Relaxed structures from a DFT study of a free-standing (110) film of 10 cation layers cut from zinc blende (F-43m) ZnO; indexed on a 4.5 × 4.5 × 4.5 Å cell, bare

They can include metastable forms, forms that only their symmetry keeps from distorting, and reference structures, such as a clean host or a free molecule. Many lattices were held, and may come from another functional. Learned potentials proposed many of the starting structures, and made any amorphous part.

A film (10 O and 10 Zn atoms), relaxed in r2SCAN+rVV10:
20
Lattice="3.2141 0 0 0 4.5455 0 0 0 28.5" pbc="T T F"
O 1.61 3.428 7.005
Zn 0.003 4.315 7.245
O 0.002 1.14 8.626
Zn 1.609 2.261 8.572
O 1.609 3.402 10.217
Zn 0.002 4.54 10.251
O 0.002 1.136 11.845
Zn 1.609 2.275 11.828
O 1.61 3.407 13.441
Zn 0.003 4.544 13.453
Zn 1.611 2.271 15.047
O 0.004 1.135 15.058
Zn 0.004 0.003 16.672
O 1.611 3.41 16.655
Zn 1.611 2.268 18.248
O 0.004 1.13 18.283
O 1.612 3.413 19.874
Zn 0.004 4.534 19.928
Zn 1.612 2.043 21.256
O 0.005 1.156 21.495
